Relaxed crystal structures

CoFe2O4 (Imma), relaxed in r2SCAN+rVV10:
{"group": "Imma", "cell": {"a": 5.912, "b": 5.802, "c": 8.319}, "sites": [["Fe", "4e", 0, 0.25, 0.8787], ["Co", "4b", 0, 0, 0.5], ["Fe", "4c", 0.25, 0.25, 0.25], ["O", "8h", 0, 0.4876, 0.2526], ["O", "8i", 0.2588, 0.25, 0.0072]]}

CoCr2O4 (Fd-3m), relaxed in r2SCAN+rVV10:
{"group": "Fd-3m", "origin": 2, "cell": {"a": 8.292}, "sites": [["Co", "8a", 0.125, 0.125, 0.125], ["Cr", "16d", 0.5, 0.5, 0.5], ["O", "32e", 0.2613, 0.2613, 0.2613]]}

CoFe2O4 (Fd-3m), relaxed in r2SCAN+rVV10:
{"group": "Fd-3m", "origin": 2, "cell": {"a": 8.36}, "sites": [["Co", "8a", 0.125, 0.125, 0.125], ["Fe", "16d", 0.5, 0.5, 0.5], ["O", "32e", 0.258, 0.258, 0.258]]}

CoFe3O6 (R3), relaxed in r2SCAN+rVV10:
{"group": "R3", "cell": {"a": 4.942, "c": 13.529}, "sites": [["Fe", "3a", 0, 0, 0.146], ["Co", "3a", 0, 0, 0.3511], ["Fe", "3a", 0, 0, 0.6571], ["Fe", "3a", 0, 0, 0.8648], ["O", "9b", 0.3024, 0.0021, 0.2616], ["O", "9b", 0.697, 0.0172, 0.7574]]}

CoFeO3 (R-3), relaxed in r2SCAN+rVV10:
{"group": "R-3", "cell": {"a": 4.9, "c": 13.321}, "sites": [["Fe", "6c", 0, 0, 0.3628], ["Co", "6c", 0, 0, 0.1582], ["O", "18f", 0.3126, 0.0136, 0.2465]]}
